Relaxed structures: Si/Ge0.875Sn0.125 on Si0.92Sn0.08(001)

Each layer is strained to the substrate's lattice, and an alloy is one quasirandom cell.

Bulk Si, strained in its (001) plane (Si), relaxed in r2SCAN+rVV10:
{"group": "I4_1/amd", "origin": 2, "cell": {"a": 3.903, "c": 5.364}, "sites": [["Si", "4a", 0, 0.25, 0.875]]}

Bulk Ge0.875Sn0.125, strained in its (001) plane (28 Ge and 4 Sn atoms), relaxed in r2SCAN+rVV10:
32
Lattice="7.8065 0 0 0 7.8065 0 0 0 11.9042" pbc="T T T"
Ge 0.019 0.008 0.745
Ge 0.032 3.9 0.759
Ge 3.875 3.959 0.871
Ge 3.888 7.751 0.856
Ge 5.89 3.931 2.232
Ge 5.891 7.773 2.237
Ge 1.917 3.916 2.251
Ge 1.919 7.791 2.259
Ge 1.871 1.966 3.621
Ge 5.942 1.95 3.643
Ge 1.938 5.834 3.718
Ge 5.871 5.85 3.745
Ge 0.034 1.972 5.153
Sn 3.878 1.965 5.169
Ge 0.019 5.835 5.177
Ge 3.886 5.823 5.191
Ge 0.024 3.908 6.65
Ge 0.098 7.804 6.556
Ge 3.783 7.72 6.67
Ge 3.892 3.967 6.764
Sn 5.88 0.047 8.092
Ge 5.897 3.882 8.111
Ge 1.921 3.937 8.192
Ge 1.903 7.765 8.177
Ge 1.874 1.945 9.58
Ge 5.951 2.046 9.653
Ge 1.929 5.854 9.711
Sn 5.851 5.79 9.798
Ge 0.026 1.968 11.162
Sn 3.895 1.964 11.167
Ge 0.098 5.848 11.268
Ge 3.786 5.845 11.29

A superlattice of the two layers (43 Ge, 48 Si and 5 Sn atoms), relaxed in r2SCAN:
96
Lattice="7.8065 0 0 0 7.8065 0 0 0 33.9492" pbc="T T T"
Si 7.798 3.901 0.643
Si 7.795 0.005 0.651
Si 3.908 3.998 0.714
Si 3.911 7.713 0.722
Si 1.935 3.92 2.009
Si 5.869 3.924 2.021
Si 1.935 7.791 2.012
Si 5.869 7.787 2.03
Si 1.953 1.953 3.342
Si 5.851 1.954 3.349
Si 1.925 5.855 3.374
Si 5.879 5.854 3.388
Si 0 1.952 4.693
Si 3.901 1.952 4.696
Si 0.002 5.854 4.741
Si 3.9 5.854 4.698
Si 3.902 0 6.044
Si 3.901 3.903 6.044
Si 0.001 0.01 6.057
Si 0.001 3.893 6.058
Si 1.954 0.003 7.395
Si 5.852 0.003 7.394
Si 1.954 3.899 7.395
Si 5.852 3.899 7.394
Si 1.954 1.952 8.739
Si 5.852 1.951 8.74
Si 1.952 5.854 8.736
Si 5.855 5.854 8.737
Si 0.001 1.951 10.081
Si 3.902 1.951 10.081
Si 0.001 5.853 10.082
Si 3.902 5.853 10.082
Si 0.003 0 11.425
Si 3.901 0.002 11.421
Si 0.002 3.901 11.429
Si 3.902 3.899 11.426
Si 1.955 0.001 12.772
Si 5.852 0.003 12.759
Si 1.955 3.898 12.775
Si 5.853 3.897 12.769
Si 1.952 1.948 14.128
Si 5.857 1.944 14.117
Si 1.962 5.854 14.112
Si 5.847 5.858 14.095
Si 7.798 5.857 15.416
Si 3.911 1.944 15.464
Si 7.802 1.944 15.467
Si 3.914 5.858 15.459
Ge 3.922 3.902 16.844
Ge 7.788 3.929 16.814
Ge 7.804 7.774 16.836
Ge 3.912 7.803 16.865
Ge 1.938 3.931 18.236
Ge 5.87 3.915 18.312
Ge 1.941 7.774 18.294
Ge 5.873 7.785 18.316
Ge 1.872 1.978 19.631
Ge 5.945 1.948 19.729
Ge 1.968 5.82 19.756
Ge 5.846 5.848 19.803
Ge 0.055 1.974 21.208
Sn 3.86 1.968 21.222
Ge 0.026 5.83 21.207
Ge 3.885 5.818 21.27
Ge 0.106 7.796 22.608
Ge 0.032 3.914 22.707
Ge 3.778 7.726 22.736
Ge 3.892 3.959 22.836
Sn 5.885 0.051 24.157
Ge 5.904 3.887 24.181
Ge 1.901 7.762 24.247
Ge 1.922 3.937 24.262
Ge 1.875 1.944 25.653
Ge 5.956 2.051 25.729
Ge 1.93 5.852 25.784
Sn 5.85 5.792 25.881
Ge 0.033 1.974 27.244
Sn 3.894 1.97 27.25
Ge 0.106 5.843 27.353
Ge 3.778 5.84 27.379
Ge 0.023 0.011 28.726
Ge 0.05 3.9 28.763
Ge 3.881 7.753 28.845
Ge 3.853 3.957 28.881
Ge 5.891 3.939 30.212
Ge 5.893 7.772 30.211
Ge 1.911 3.91 30.309
Ge 1.912 7.804 30.259
Ge 5.941 1.953 31.604
Ge 1.861 1.941 31.686
Ge 1.924 5.869 31.748
Ge 5.881 5.856 31.723
Sn 3.924 1.948 33.184
Ge 7.783 1.949 33.184
Ge 3.908 5.86 33.177
Ge 7.799 5.86 33.215
